Relaxed structures from a DFT study of Si2Cl6 adsorbed on Si-terminated C54-TiSi2(111)

They can include metastable forms and reference structures, such as a clean host or a free molecule. Learned potentials proposed many of the starting structures, and made any amorphous part.

A slab (Cl6Si50Ti24), relaxed in rev-vdW-DF2 with the first 30 atoms held:
80
Lattice="11.8869 0 0 -3.2621 11.4608 0 0 0 25" pbc="T T F"
Si 0.07 2.651 6
Si 6.014 2.651 6
Si 2.945 6.471 6
Si 8.889 6.471 6
Si -0.123 10.292 6
Si 5.82 10.292 6
Si 3.042 1.896 6.934
Si 8.986 1.896 6.934
Si -0.026 5.716 6.934
Si 5.917 5.716 6.934
Si 2.849 9.536 6.934
Si 8.792 9.536 6.934
Ti 5.072 0.384 7.256
Ti 11.016 0.384 7.256
Ti 2.004 4.204 7.256
Ti 7.947 4.204 7.256
Ti -1.065 8.024 7.256
Ti 4.879 8.024 7.256
Ti -0.968 3.448 8.19
Ti 4.975 3.448 8.19
Ti 1.907 7.269 8.19
Ti 7.85 7.269 8.19
Ti -1.162 11.089 8.19
Ti 4.782 11.089 8.19
Si 1.062 1.936 8.512
Si 7.005 1.936 8.512
Si 3.937 5.757 8.512
Si 9.88 5.757 8.512
Si 0.868 9.577 8.512
Si 6.812 9.577 8.512
Si 3.997 1.211 9.459
Si 9.941 1.211 9.459
Si 0.927 5.032 9.457
Si 6.873 5.031 9.458
Si -2.139 8.852 9.459
Si 3.804 8.853 9.457
Si 2.92 3.453 9.733
Si 8.864 3.453 9.737
Si -0.148 7.274 9.736
Si 5.796 7.273 9.734
Si 2.727 11.094 9.738
Si 8.67 11.093 9.736
Si -0.051 2.702 10.535
Si 5.895 2.703 10.541
Si 2.823 6.524 10.527
Si 8.769 6.523 10.54
Si -0.242 10.344 10.543
Si 5.701 10.344 10.539
Ti 1.992 1.186 11.129
Ti 7.936 1.185 11.13
Ti -1.077 5.004 11.129
Ti 4.865 5.005 11.125
Ti 1.8 8.825 11.129
Ti 7.742 8.825 11.128
Ti 4.924 0.45 11.903
Ti 10.868 0.45 11.9
Ti 1.858 4.272 11.896
Ti 7.798 4.271 11.901
Ti -1.214 8.092 11.9
Ti 4.732 8.095 11.894
Si 3.811 2.753 12.254
Si 9.748 2.753 12.269
Si 0.736 6.574 12.254
Si 6.679 6.573 12.262
Si -2.329 10.394 12.264
Si 3.611 10.393 12.269
Si 0.196 2.612 12.892
Si 6.141 2.61 12.904
Si 3.073 6.434 12.879
Si 9.015 6.429 12.9
Si 0.007 10.246 12.905
Si 5.948 10.249 12.899
Cl 0.01 5.478 15.768
Cl 4.969 5.453 15.785
Cl 2.801 2.922 15.987
Cl 2.149 8.025 16.101
Si 3.388 4.69 16.844
Si 1.573 6.214 16.871
Cl 3.999 4.336 18.765
Cl 0.948 6.482 18.802

A slab (Cl6Si50Ti24), relaxed in rev-vdW-DF2 with the first 30 atoms held:
80
Lattice="11.8869 0 0 -3.2621 11.4608 0 0 0 25" pbc="T T F"
Si 0.07 2.651 6
Si 6.014 2.651 6
Si 2.945 6.471 6
Si 8.889 6.471 6
Si -0.123 10.292 6
Si 5.82 10.292 6
Si 3.042 1.896 6.934
Si 8.986 1.896 6.934
Si -0.026 5.716 6.934
Si 5.917 5.716 6.934
Si 2.849 9.536 6.934
Si 8.792 9.536 6.934
Ti 5.072 0.384 7.256
Ti 11.016 0.384 7.256
Ti 2.004 4.204 7.256
Ti 7.947 4.204 7.256
Ti -1.065 8.024 7.256
Ti 4.879 8.024 7.256
Ti -0.968 3.448 8.19
Ti 4.975 3.448 8.19
Ti 1.907 7.269 8.19
Ti 7.85 7.269 8.19
Ti -1.162 11.089 8.19
Ti 4.782 11.089 8.19
Si 1.062 1.936 8.512
Si 7.005 1.936 8.512
Si 3.937 5.757 8.512
Si 9.88 5.757 8.512
Si 0.868 9.577 8.512
Si 6.812 9.577 8.512
Si 3.998 1.211 9.459
Si 9.941 1.211 9.458
Si 0.929 5.031 9.457
Si 6.873 5.031 9.459
Si -2.14 8.852 9.459
Si 3.804 8.851 9.458
Si 2.92 3.453 9.736
Si 8.864 3.452 9.736
Si -0.148 7.273 9.735
Si 5.796 7.273 9.736
Si 2.727 11.093 9.735
Si 8.67 11.094 9.737
Si -0.05 2.703 10.539
Si 5.895 2.703 10.54
Si 2.824 6.523 10.536
Si 8.768 6.523 10.535
Si -0.244 10.344 10.535
Si 5.702 10.344 10.54
Ti 1.992 1.184 11.128
Ti 7.936 1.185 11.127
Ti -1.077 5.005 11.126
Ti 4.866 5.004 11.129
Ti 1.798 8.825 11.125
Ti 7.742 8.824 11.13
Ti 10.866 0.45 11.901
Ti 4.926 0.452 11.898
Ti 1.856 4.269 11.899
Ti 7.8 4.27 11.9
Ti -1.212 8.093 11.898
Ti 4.731 8.09 11.899
Si 3.806 2.752 12.265
Si 9.752 2.753 12.265
Si 0.74 6.574 12.258
Si 6.679 6.571 12.266
Si -2.334 10.392 12.267
Si 3.613 10.394 12.259
Si 0.202 2.602 12.898
Si 6.141 2.608 12.9
Si 3.075 6.425 12.894
Si 9.015 6.429 12.892
Si 5.947 10.245 12.901
Si 0 10.256 12.893
Cl -0.381 5.269 15.626
Cl 2.235 9.103 15.614
Cl -1.524 8.362 16.201
Cl 3.215 6.115 16.75
Si -0.3 6.872 16.901
Si 1.911 7.67 17.043
Cl -0.933 6.282 18.757
Cl 2.224 8.488 18.893

A slab (Cl6Si50Ti24), relaxed in rev-vdW-DF2 with the first 30 atoms held:
80
Lattice="11.8869 0 0 -3.2621 11.4608 0 0 0 25" pbc="T T F"
Si 0.07 2.651 6
Si 6.014 2.651 6
Si 2.945 6.471 6
Si 8.889 6.471 6
Si -0.123 10.292 6
Si 5.82 10.292 6
Si 3.042 1.896 6.934
Si 8.986 1.896 6.934
Si -0.026 5.716 6.934
Si 5.917 5.716 6.934
Si 2.849 9.536 6.934
Si 8.792 9.536 6.934
Ti 5.072 0.384 7.256
Ti 11.016 0.384 7.256
Ti 2.004 4.204 7.256
Ti 7.947 4.204 7.256
Ti -1.065 8.024 7.256
Ti 4.879 8.024 7.256
Ti -0.968 3.448 8.19
Ti 4.975 3.448 8.19
Ti 1.907 7.269 8.19
Ti 7.85 7.269 8.19
Ti -1.162 11.089 8.19
Ti 4.782 11.089 8.19
Si 1.062 1.936 8.512
Si 7.005 1.936 8.512
Si 3.937 5.757 8.512
Si 9.88 5.757 8.512
Si 0.868 9.577 8.512
Si 6.812 9.577 8.512
Si 3.997 1.211 9.459
Si 9.941 1.212 9.458
Si 0.929 5.031 9.459
Si 6.873 5.031 9.458
Si -2.14 8.851 9.459
Si 3.802 8.852 9.457
Si 2.92 3.453 9.735
Si 8.864 3.453 9.737
Si -0.148 7.273 9.737
Si 5.794 7.272 9.732
Si 2.727 11.094 9.737
Si 8.671 11.093 9.733
Si -0.05 2.703 10.537
Si 5.894 2.702 10.54
Si 2.826 6.522 10.539
Si 8.77 6.524 10.542
Si -0.241 10.344 10.543
Si 5.697 10.344 10.525
Ti 1.991 1.185 11.13
Ti 7.936 1.184 11.127
Ti -1.076 5.005 11.13
Ti 4.867 5.005 11.128
Ti 1.8 8.824 11.13
Ti 7.74 8.826 11.128
Ti 4.922 0.45 11.901
Ti 10.874 0.454 11.898
Ti 1.858 4.273 11.9
Ti 7.798 4.27 11.9
Ti -1.213 8.089 11.902
Ti 4.73 8.09 11.894
Si 3.807 2.752 12.264
Si 9.748 2.752 12.265
Si 0.738 6.573 12.266
Si 6.685 6.572 12.251
Si -2.326 10.389 12.252
Si 3.61 10.394 12.264
Si 0.195 2.618 12.896
Si 6.142 2.606 12.9
Si 3.073 6.431 12.899
Si 9.016 6.427 12.905
Si 0.007 10.244 12.905
Si 5.945 10.251 12.873
Cl 8.516 1.536 15.701
Cl 6.379 8.138 15.89
Cl 8.218 11.456 15.93
Cl 3.415 9.691 16.013
Si 9.626 0.197 16.787
Si 5.271 9.557 16.875
Cl 9.855 0.922 18.689
Cl 5.058 8.983 18.829

A slab (Cl6Si50Ti24), relaxed in rev-vdW-DF2 with the first 30 atoms held:
80
Lattice="11.8869 0 0 -3.2621 11.4608 0 0 0 25" pbc="T T F"
Si 0.07 2.651 6
Si 6.014 2.651 6
Si 2.945 6.471 6
Si 8.889 6.471 6
Si -0.123 10.292 6
Si 5.82 10.292 6
Si 3.042 1.896 6.934
Si 8.986 1.896 6.934
Si -0.026 5.716 6.934
Si 5.917 5.716 6.934
Si 2.849 9.536 6.934
Si 8.792 9.536 6.934
Ti 5.072 0.384 7.256
Ti 11.016 0.384 7.256
Ti 2.004 4.204 7.256
Ti 7.947 4.204 7.256
Ti -1.065 8.024 7.256
Ti 4.879 8.024 7.256
Ti -0.968 3.448 8.19
Ti 4.975 3.448 8.19
Ti 1.907 7.269 8.19
Ti 7.85 7.269 8.19
Ti -1.162 11.089 8.19
Ti 4.782 11.089 8.19
Si 1.062 1.936 8.512
Si 7.005 1.936 8.512
Si 3.937 5.757 8.512
Si 9.88 5.757 8.512
Si 0.868 9.577 8.512
Si 6.812 9.577 8.512
Si 3.998 1.212 9.457
Si 9.94 1.21 9.46
Si 0.929 5.031 9.458
Si 6.873 5.031 9.459
Si -2.141 8.851 9.457
Si 3.804 8.851 9.458
Si 2.92 3.453 9.736
Si 8.864 3.453 9.736
Si -0.149 7.272 9.734
Si 5.795 7.273 9.737
Si 2.727 11.092 9.734
Si 8.671 11.093 9.737
Si -0.05 2.703 10.539
Si 5.894 2.702 10.536
Si 2.826 6.522 10.54
Si 8.77 6.523 10.54
Si -0.246 10.343 10.531
Si 5.701 10.343 10.542
Ti 1.991 1.183 11.125
Ti 7.934 1.184 11.131
Ti -1.076 5.005 11.128
Ti 4.868 5.004 11.129
Ti 1.797 8.825 11.124
Ti 7.743 8.825 11.13
Ti 10.868 0.449 11.902
Ti 4.927 0.452 11.897
Ti 1.853 4.271 11.9
Ti 7.802 4.272 11.9
Ti -1.213 8.09 11.895
Ti 4.731 8.089 11.901
Si 3.802 2.752 12.265
Si 9.751 2.752 12.263
Si 0.739 6.574 12.261
Si 6.682 6.572 12.264
Si -2.329 10.394 12.264
Si 3.615 10.389 12.255
Si 0.2 2.605 12.9
Si 6.135 2.619 12.894
Si 3.075 6.426 12.9
Si 9.018 6.431 12.901
Si 0.007 10.245 12.884
Si 5.947 10.248 12.904
Cl 2.584 1.541 15.685
Cl 1.449 8.566 15.763
Cl 6.114 0.133 15.962
Cl -2.062 10.001 16.207
Si 1.495 10.32 16.825
Si -0.647 11.328 16.87
Cl 2.089 9.909 18.741
Cl 2.169 0.416 18.792

A slab (Cl6Si50Ti24), relaxed in rev-vdW-DF2 with the first 30 atoms held:
80
Lattice="11.8869 0 0 -3.2621 11.4608 0 0 0 25" pbc="T T F"
Si 0.07 2.651 6
Si 6.014 2.651 6
Si 2.945 6.471 6
Si 8.889 6.471 6
Si -0.123 10.292 6
Si 5.82 10.292 6
Si 3.042 1.896 6.934
Si 8.986 1.896 6.934
Si -0.026 5.716 6.934
Si 5.917 5.716 6.934
Si 2.849 9.536 6.934
Si 8.792 9.536 6.934
Ti 5.072 0.384 7.256
Ti 11.016 0.384 7.256
Ti 2.004 4.204 7.256
Ti 7.947 4.204 7.256
Ti -1.065 8.024 7.256
Ti 4.879 8.024 7.256
Ti -0.968 3.448 8.19
Ti 4.975 3.448 8.19
Ti 1.907 7.269 8.19
Ti 7.85 7.269 8.19
Ti -1.162 11.089 8.19
Ti 4.782 11.089 8.19
Si 1.062 1.936 8.512
Si 7.005 1.936 8.512
Si 3.937 5.757 8.512
Si 9.88 5.757 8.512
Si 0.868 9.577 8.512
Si 6.812 9.577 8.512
Si 3.995 1.212 9.457
Si 9.941 1.211 9.459
Si 0.928 5.031 9.459
Si 6.873 5.032 9.458
Si -2.14 8.851 9.459
Si 3.804 8.851 9.459
Si 2.92 3.454 9.736
Si 8.865 3.453 9.733
Si -0.148 7.273 9.736
Si 5.795 7.273 9.737
Si 2.726 11.092 9.732
Si 8.67 11.093 9.737
Si -0.048 2.703 10.542
Si 5.89 2.702 10.524
Si 2.825 6.522 10.541
Si 8.77 6.524 10.539
Si -0.243 10.342 10.538
Si 5.702 10.344 10.543
Ti 1.993 1.183 11.13
Ti 7.933 1.186 11.129
Ti -1.077 5.005 11.129
Ti 4.867 5.003 11.127
Ti 1.798 8.825 11.129
Ti 7.742 8.825 11.13
Ti 4.924 0.448 11.896
Ti 10.867 0.448 11.902
Ti 1.854 4.27 11.9
Ti 7.806 4.274 11.896
Ti -1.211 8.091 11.9
Ti 4.73 8.089 11.901
Si 3.618 10.391 12.249
Si 9.754 2.749 12.253
Si 3.804 2.752 12.26
Si 0.74 6.572 12.264
Si 6.681 6.572 12.263
Si -2.332 10.392 12.266
Si 0.201 2.603 12.904
Si 6.138 2.613 12.871
Si 3.076 6.423 12.902
Si 9.016 6.432 12.899
Si 5.948 10.247 12.905
Si 0.002 10.251 12.898
Cl 5.589 5.326 15.709
Cl 6.066 0.355 15.874
Cl 3.338 2.292 15.929
Cl 8.329 3.416 15.993
Si 5.133 1.906 16.842
Si 6.494 3.847 16.805
Cl 6.762 4.52 18.721
Cl 4.788 1.354 18.784
